Relaxed surfaces of S3GaIn (P-3m1)

Miller indices refer to the conventional cell with roughly a = 3.7 Å, c = 18.2 Å. A slab's termination, or an adsorbate's site, needn't be the most stable one. Unless it was free, the lattice is the bulk crystal's, which may come from another functional.

A (0001) slab (2 Ga, 2 In and 6 S atoms), relaxed in r2SCAN+rVV10:
10
Lattice="3.7513 0 0 -1.8757 3.2488 0 0 0 29.5128" pbc="T T F"
S 0 2.166 7.165
Ga 1.876 1.083 8.13
S 1.876 1.083 10.32
In 0 0 11.98
S 0 2.166 13.237
S 1.876 1.083 16.276
In 0 0 17.533
S 0 2.166 19.193
Ga 0 2.166 21.382
S 1.876 1.083 22.348

A (0001) slab (2 Ga, 2 In and 6 S atoms), relaxed in r2SCAN+rVV10:
10
Lattice="3.7513 0 0 -1.8757 3.2488 0 0 0 29.6284" pbc="T T F"
S 1.876 1.083 7.167
In 0 0 8.425
S 0 2.166 10.086
Ga 0 2.166 12.274
S 1.876 1.083 13.236
S 0 2.166 16.393
Ga 1.876 1.083 17.354
S 1.876 1.083 19.543
In 0 0 21.203
S 0 2.166 22.462

A (0001) slab (4 Ga, 4 In and 12 S atoms), relaxed in r2SCAN+rVV10 with the first 10 atoms held:
20
Lattice="3.7513 0 0 -1.8757 3.2488 0 0 0 47.8381" pbc="T T F"
S 1.876 1.083 16.275
In 0 0 17.533
S 0 2.166 19.192
Ga 0 2.166 21.381
S 1.876 1.083 22.343
S 0 2.166 25.495
Ga 1.876 1.083 26.457
S 1.876 1.083 28.646
In 0 0 30.305
S 0 2.166 31.563
S 0 2.166 7.165
Ga 1.876 1.083 8.13
S 1.876 1.083 10.32
In 0 0 11.98
S 0 2.166 13.237
S 1.876 1.083 34.601
In 0 0 35.858
S 0 2.166 37.519
Ga 0 2.166 39.708
S 1.876 1.083 40.673
